Relaxed structures from a DFT study of the reaction Si2H6(g) → SiH3* + SiH3* (dissociative adsorption) at the two atoms of one dimer (bare Si and bare Si) on otherwise H-covered Si(001)-2×1, with one Sb atom just under the site

They can include metastable forms and reference structures, such as a clean host or a free molecule. Learned potentials proposed many of the starting structures, and made any amorphous part.

A slab (H52SbSi113, net moment 1 μB), relaxed in r2SCAN+rVV10 with the first 64 atoms held:
166
Lattice="15.3748 0 0 0 15.3748 0 0 0 27.5" pbc="T T F"
H 1.922 0.789 6
H 5.766 0.789 6
H 9.609 0.789 6
H 13.453 0.789 6
H 1.922 3.055 6
H 5.766 3.055 6
H 9.609 3.055 6
H 13.453 3.055 6
H 1.922 4.633 6
H 5.766 4.633 6
H 9.609 4.633 6
H 13.453 4.633 6
H 1.922 6.899 6
H 5.766 6.899 6
H 9.609 6.899 6
H 13.453 6.899 6
H 1.922 8.476 6
H 5.766 8.476 6
H 9.609 8.476 6
H 13.453 8.476 6
H 1.922 10.742 6
H 5.766 10.742 6
H 9.609 10.742 6
H 13.453 10.742 6
H 1.922 12.32 6
H 5.766 12.32 6
H 9.609 12.32 6
H 13.453 12.32 6
H 1.922 14.586 6
H 5.766 14.586 6
H 9.609 14.586 6
H 13.453 14.586 6
Si 1.922 1.922 6.968
Si 5.766 1.922 6.968
Si 9.609 1.922 6.968
Si 13.453 1.922 6.968
Si 1.922 5.766 6.968
Si 5.766 5.766 6.968
Si 9.609 5.766 6.968
Si 13.453 5.766 6.968
Si 1.922 9.609 6.968
Si 5.766 9.609 6.968
Si 9.609 9.609 6.968
Si 13.453 9.609 6.968
Si 1.922 13.453 6.968
Si 5.766 13.453 6.968
Si 9.609 13.453 6.968
Si 13.453 13.453 6.968
Si 0 1.922 8.327
Si 3.844 1.922 8.327
Si 7.687 1.922 8.327
Si 11.531 1.922 8.327
Si 0 5.766 8.327
Si 3.844 5.766 8.327
Si 7.687 5.766 8.327
Si 11.531 5.766 8.327
Si 0 9.609 8.327
Si 3.844 9.609 8.327
Si 7.687 9.609 8.327
Si 11.531 9.609 8.327
Si 0 13.453 8.327
Si 3.844 13.453 8.327
Si 7.687 13.453 8.327
Si 11.531 13.453 8.327
Si 3.877 0 9.685
Si 7.655 0.001 9.683
Si 11.567 0 9.681
Si 15.346 -0.001 9.681
Si 3.862 3.84 9.678
Si 7.653 3.844 9.68
Si 11.565 3.843 9.684
Si 15.333 3.844 9.684
Si 3.868 7.691 9.681
Si 7.661 7.685 9.69
Si 11.567 7.689 9.684
Si 15.336 7.688 9.686
Si 3.886 11.529 9.69
Si 7.659 11.531 9.685
Si 11.565 11.531 9.685
Si 15.345 11.531 9.684
Si 1.911 3.841 10.96
Si 9.605 3.83 10.955
Si 1.915 7.692 10.96
Si 9.62 7.709 10.967
Si 1.926 11.53 10.957
Si 9.611 11.522 10.959
Si 1.923 15.372 10.959
Si 9.612 15.371 10.952
Si 5.756 3.817 11.108
Si 13.448 3.852 11.137
Si 5.757 7.72 11.118
Si 13.451 7.692 11.135
Si 5.777 11.519 11.137
Si 13.457 11.529 11.125
Si 5.767 15.37 11.126
Si 13.459 15.371 11.12
Si 9.699 5.764 12.242
Si 1.92 1.92 12.275
Si 9.618 1.914 12.273
Si 1.884 5.767 12.269
Si 1.929 9.612 12.28
Si 9.61 9.617 12.302
Si 1.925 13.45 12.275
Si 9.612 13.45 12.263
Si 5.631 5.762 12.447
Si 5.761 1.915 12.535
Si 13.461 1.917 12.518
Si 13.442 5.775 12.548
Si 13.455 9.614 12.536
Si 5.771 13.449 12.528
Si 13.458 13.451 12.523
Si 5.811 9.611 12.569
Si 0.109 1.918 13.769
Si 3.729 1.919 13.772
Si 7.803 1.885 13.762
Si 11.436 1.909 13.757
Si 0.095 5.77 13.788
Si 3.681 5.764 13.768
Si 11.425 5.793 13.816
Si 7.843 9.549 13.836
Si 0.114 9.613 13.773
Si 3.752 9.614 13.764
Si 11.434 9.618 13.783
Si 0.112 13.449 13.768
Si 7.804 13.441 13.759
Si 3.74 13.45 13.767
Si 11.424 13.452 13.753
Sb 7.764 5.89 13.92
Si 0.706 3.84 14.995
Si 3.113 3.837 14.992
Si 10.864 3.822 14.996
Si 0.736 7.695 14.99
Si 3.138 7.699 14.986
Si 10.695 7.727 14.95
Si 0.725 11.531 14.994
Si 3.133 11.53 14.99
Si 8.405 11.528 14.979
Si 10.813 11.546 14.986
Si 8.416 15.348 14.983
Si 0.718 15.371 14.988
Si 3.126 15.369 14.989
Si 10.823 15.367 14.98
Si 8.468 3.702 15.082
Si 8.336 7.892 15.515
H 13.379 5.984 16.08
H 13.403 9.451 16.15
H 3.663 0 16.382
H 0.175 3.831 16.39
H 11.406 3.789 16.384
H 3.66 3.855 16.38
H 0.235 7.7 16.399
H 3.685 7.674 16.373
H 0.192 11.531 16.388
H 3.671 11.534 16.382
H 7.882 11.558 16.378
H 11.351 11.588 16.376
H 0.182 15.373 16.382
H 7.876 15.368 16.375
H 11.362 15.371 16.372
H 7.933 3.712 16.474
Si 13.086 6.522 17.437
Si 13.026 8.869 17.467
H 11.668 9.35 17.827
H 11.789 5.961 17.894
H 14.156 6.025 18.344
H 13.989 9.389 18.476

A slab (H52SbSi113, net moment 1 μB), relaxed in r2SCAN+rVV10 with the first 64 atoms held:
166
Lattice="15.3748 0 0 0 15.3748 0 0 0 27.5" pbc="T T F"
H 1.922 0.789 6
H 5.766 0.789 6
H 9.609 0.789 6
H 13.453 0.789 6
H 1.922 3.055 6
H 5.766 3.055 6
H 9.609 3.055 6
H 13.453 3.055 6
H 1.922 4.633 6
H 5.766 4.633 6
H 9.609 4.633 6
H 13.453 4.633 6
H 1.922 6.899 6
H 5.766 6.899 6
H 9.609 6.899 6
H 13.453 6.899 6
H 1.922 8.476 6
H 5.766 8.476 6
H 9.609 8.476 6
H 13.453 8.476 6
H 1.922 10.742 6
H 5.766 10.742 6
H 9.609 10.742 6
H 13.453 10.742 6
H 1.922 12.32 6
H 5.766 12.32 6
H 9.609 12.32 6
H 13.453 12.32 6
H 1.922 14.586 6
H 5.766 14.586 6
H 9.609 14.586 6
H 13.453 14.586 6
Si 1.922 1.922 6.968
Si 5.766 1.922 6.968
Si 9.609 1.922 6.968
Si 13.453 1.922 6.968
Si 1.922 5.766 6.968
Si 5.766 5.766 6.968
Si 9.609 5.766 6.968
Si 13.453 5.766 6.968
Si 1.922 9.609 6.968
Si 5.766 9.609 6.968
Si 9.609 9.609 6.968
Si 13.453 9.609 6.968
Si 1.922 13.453 6.968
Si 5.766 13.453 6.968
Si 9.609 13.453 6.968
Si 13.453 13.453 6.968
Si 0 1.922 8.327
Si 3.844 1.922 8.327
Si 7.687 1.922 8.327
Si 11.531 1.922 8.327
Si 0 5.766 8.327
Si 3.844 5.766 8.327
Si 7.687 5.766 8.327
Si 11.531 5.766 8.327
Si 0 9.609 8.327
Si 3.844 9.609 8.327
Si 7.687 9.609 8.327
Si 11.531 9.609 8.327
Si 0 13.453 8.327
Si 3.844 13.453 8.327
Si 7.687 13.453 8.327
Si 11.531 13.453 8.327
Si 3.879 0 9.686
Si 7.656 0.001 9.684
Si 11.567 0 9.681
Si 15.346 -0.001 9.681
Si 3.862 3.84 9.679
Si 7.652 3.845 9.682
Si 11.564 3.843 9.683
Si 15.334 3.844 9.684
Si 3.869 7.691 9.681
Si 7.661 7.684 9.692
Si 11.566 7.689 9.684
Si 15.337 7.688 9.684
Si 3.886 11.529 9.69
Si 7.657 11.531 9.686
Si 11.564 11.532 9.684
Si 15.346 11.531 9.683
Si 1.911 3.841 10.959
Si 9.605 3.829 10.956
Si 1.916 7.692 10.959
Si 9.62 7.707 10.97
Si 1.927 11.53 10.957
Si 9.611 11.524 10.958
Si 1.924 15.372 10.959
Si 9.612 15.37 10.954
Si 5.754 3.818 11.112
Si 13.448 3.849 11.133
Si 5.758 7.719 11.121
Si 13.45 7.691 11.131
Si 5.775 11.519 11.139
Si 13.457 11.532 11.12
Si 5.769 15.37 11.13
Si 13.458 15.371 11.118
Si 9.7 5.762 12.247
Si 1.921 1.919 12.275
Si 9.619 1.913 12.274
Si 1.885 5.767 12.268
Si 1.929 9.611 12.279
Si 9.611 9.619 12.301
Si 9.613 13.449 12.266
Si 1.927 13.451 12.275
Si 5.763 1.917 12.539
Si 13.461 1.916 12.516
Si 5.627 5.763 12.453
Si 13.441 5.773 12.541
Si 13.455 9.616 12.525
Si 5.773 13.448 12.532
Si 13.458 13.452 12.521
Si 5.806 9.61 12.573
Si 0.108 1.917 13.767
Si 3.728 1.919 13.774
Si 7.807 1.887 13.766
Si 11.439 1.911 13.757
Si 0.091 5.769 13.778
Si 3.674 5.768 13.775
Si 11.431 5.794 13.819
Si 0.11 9.613 13.764
Si 3.745 9.609 13.771
Si 7.842 9.554 13.834
Si 11.439 9.62 13.774
Si 3.739 13.45 13.769
Si 7.807 13.439 13.765
Si 0.111 13.45 13.765
Si 11.427 13.451 13.755
Sb 7.765 5.885 13.927
Si 10.708 7.732 14.944
Si 0.7 3.841 14.99
Si 3.108 3.837 14.993
Si 10.876 3.823 15.003
Si 0.704 7.694 14.993
Si 3.112 7.699 14.996
Si 0.72 11.531 14.988
Si 3.128 11.529 14.991
Si 8.413 11.527 14.985
Si 10.823 11.543 14.987
Si 8.419 15.349 14.985
Si 0.716 15.37 14.987
Si 3.125 15.369 14.99
Si 10.826 15.368 14.98
Si 8.477 3.7 15.093
Si 8.341 7.895 15.504
H 3.66 0 16.384
H 0.163 3.835 16.383
H 11.438 3.788 16.384
H 3.651 3.855 16.384
H 0.166 7.696 16.385
H 3.654 7.673 16.386
H 0.182 11.532 16.38
H 3.662 11.534 16.385
H 7.893 11.551 16.386
H 11.376 11.575 16.373
H 0.18 15.372 16.38
H 7.88 15.369 16.378
H 11.365 15.373 16.372
H 7.939 3.702 16.483
H 9.775 5.721 17.487
H 10.178 9.517 17.713
H 12.072 6.377 17.821
Si 10.708 6.418 18.412
Si 10.026 8.607 18.876
H 8.613 8.623 19.327
H 10.737 5.653 19.689
H 10.876 9.132 19.98

A slab (H52SbSi113, net moment 1 μB), relaxed in r2SCAN+rVV10 with the first 64 atoms held:
166
Lattice="15.3748 0 0 0 15.3748 0 0 0 27.5" pbc="T T F"
H 1.922 0.789 6
H 5.766 0.789 6
H 9.609 0.789 6
H 13.453 0.789 6
H 1.922 3.055 6
H 5.766 3.055 6
H 9.609 3.055 6
H 13.453 3.055 6
H 1.922 4.633 6
H 5.766 4.633 6
H 9.609 4.633 6
H 13.453 4.633 6
H 1.922 6.899 6
H 5.766 6.899 6
H 9.609 6.899 6
H 13.453 6.899 6
H 1.922 8.476 6
H 5.766 8.476 6
H 9.609 8.476 6
H 13.453 8.476 6
H 1.922 10.742 6
H 5.766 10.742 6
H 9.609 10.742 6
H 13.453 10.742 6
H 1.922 12.32 6
H 5.766 12.32 6
H 9.609 12.32 6
H 13.453 12.32 6
H 1.922 14.586 6
H 5.766 14.586 6
H 9.609 14.586 6
H 13.453 14.586 6
Si 1.922 1.922 6.968
Si 5.766 1.922 6.968
Si 9.609 1.922 6.968
Si 13.453 1.922 6.968
Si 1.922 5.766 6.968
Si 5.766 5.766 6.968
Si 9.609 5.766 6.968
Si 13.453 5.766 6.968
Si 1.922 9.609 6.968
Si 5.766 9.609 6.968
Si 9.609 9.609 6.968
Si 13.453 9.609 6.968
Si 1.922 13.453 6.968
Si 5.766 13.453 6.968
Si 9.609 13.453 6.968
Si 13.453 13.453 6.968
Si 0 1.922 8.327
Si 3.844 1.922 8.327
Si 7.687 1.922 8.327
Si 11.531 1.922 8.327
Si 0 5.766 8.327
Si 3.844 5.766 8.327
Si 7.687 5.766 8.327
Si 11.531 5.766 8.327
Si 0 9.609 8.327
Si 3.844 9.609 8.327
Si 7.687 9.609 8.327
Si 11.531 9.609 8.327
Si 0 13.453 8.327
Si 3.844 13.453 8.327
Si 7.687 13.453 8.327
Si 11.531 13.453 8.327
Si 3.881 0.001 9.688
Si 7.659 0.001 9.687
Si 11.568 0 9.682
Si 15.347 -0.001 9.681
Si 3.861 3.84 9.678
Si 7.655 3.846 9.684
Si 11.567 3.841 9.68
Si 15.333 3.843 9.683
Si 3.862 7.691 9.68
Si 7.659 7.684 9.688
Si 11.565 7.689 9.686
Si 15.332 7.688 9.684
Si 3.884 11.529 9.691
Si 7.659 11.531 9.688
Si 11.567 11.533 9.68
Si 15.344 11.531 9.683
Si 1.911 3.841 10.959
Si 9.612 3.831 10.955
Si 1.911 7.692 10.96
Si 9.61 7.707 10.968
Si 1.925 11.53 10.958
Si 9.616 11.527 10.956
Si 1.925 15.372 10.959
Si 9.616 15.372 10.959
Si 5.754 3.816 11.112
Si 13.447 3.85 11.131
Si 5.755 7.718 11.113
Si 13.45 7.691 11.136
Si 5.775 11.522 11.14
Si 13.455 11.529 11.121
Si 5.772 15.371 11.133
Si 13.46 15.37 11.118
Si 9.732 5.764 12.241
Si 1.922 1.92 12.275
Si 9.628 1.918 12.278
Si 1.88 5.766 12.269
Si 1.922 9.612 12.28
Si 9.645 9.62 12.295
Si 9.621 13.449 12.27
Si 1.927 13.45 12.275
Si 5.605 5.767 12.446
Si 5.765 1.918 12.547
Si 13.462 1.916 12.513
Si 13.423 5.767 12.541
Si 13.433 9.619 12.53
Si 5.774 13.449 12.538
Si 13.458 13.451 12.519
Si 5.783 9.603 12.568
Si 0.108 1.917 13.765
Si 3.728 1.92 13.778
Si 7.815 1.888 13.77
Si 11.447 1.916 13.766
Si 0.077 5.765 13.768
Si 3.664 5.77 13.786
Si 11.429 5.864 13.839
Si 11.43 9.536 13.806
Si 0.094 9.616 13.755
Si 3.732 9.607 13.783
Si 7.837 9.632 13.793
Si 0.111 13.45 13.764
Si 3.738 13.449 13.772
Si 7.813 13.447 13.766
Si 11.433 13.439 13.763
Sb 7.765 5.825 13.892
Si 0.694 3.843 14.988
Si 3.102 3.835 14.999
Si 10.909 3.855 14.989
Si 0.672 7.694 14.979
Si 3.073 7.699 14.996
Si 0.712 11.528 14.986
Si 3.121 11.531 14.997
Si 10.853 11.506 14.979
Si 8.442 11.551 14.998
Si 0.715 15.37 14.986
Si 3.123 15.369 14.992
Si 8.43 15.352 14.989
Si 10.838 15.365 14.982
Si 8.516 3.686 15.104
Si 8.741 7.887 15.098
Si 11.12 7.717 15.311
H 3.658 0 16.386
H 0.157 3.835 16.381
H 11.443 3.824 16.383
H 3.645 3.855 16.389
H 0.14 7.696 16.373
H 3.567 7.674 16.401
H 0.174 11.531 16.379
H 3.655 11.533 16.391
H 11.376 11.545 16.377
H 7.898 11.551 16.389
H 0.178 15.372 16.379
H 7.888 15.37 16.38
H 11.371 15.37 16.377
H 7.958 3.718 16.487
H 6.01 6.476 16.632
H 6.028 8.889 16.691
Si 6.221 7.661 17.51
H 9.111 6.417 18.076
H 9.099 8.832 18.281
H 5.146 7.637 18.542
Si 8.329 7.591 18.541
H 8.14 7.461 20.014
